Relaxed structures from a DFT study of gaseous PbO2; name: lead dioxide

They can include metastable forms and fragments. An ion may have rearranged or come apart. Learned potentials proposed many of the starting structures.

The neutral form of PbO2 (2 O and 1 Pb atoms, singlet), relaxed in ωB97X-D3(BJ):
3
pbc="F F F"
Pb -0.001 0 -0.002
O -1.53 0.495 0.938
O 1.531 -0.495 -0.935

The cation of PbO2 (2 O and 1 Pb atoms, charge +1, doublet), relaxed in ωB97X-D3(BJ):
3
pbc="F F F"
Pb -0.762 0.78 -0.896
O 0.106 -0.074 0.957
O 0.656 -0.706 -0.061

The anion of PbO2 (2 O and 1 Pb atoms, charge -1, doublet), relaxed in ωB97X-D3(BJ):
3
pbc="F F F"
Pb -0.171 0.663 -0.483
O -1.272 0.145 1.042
O 1.443 -0.809 -0.56
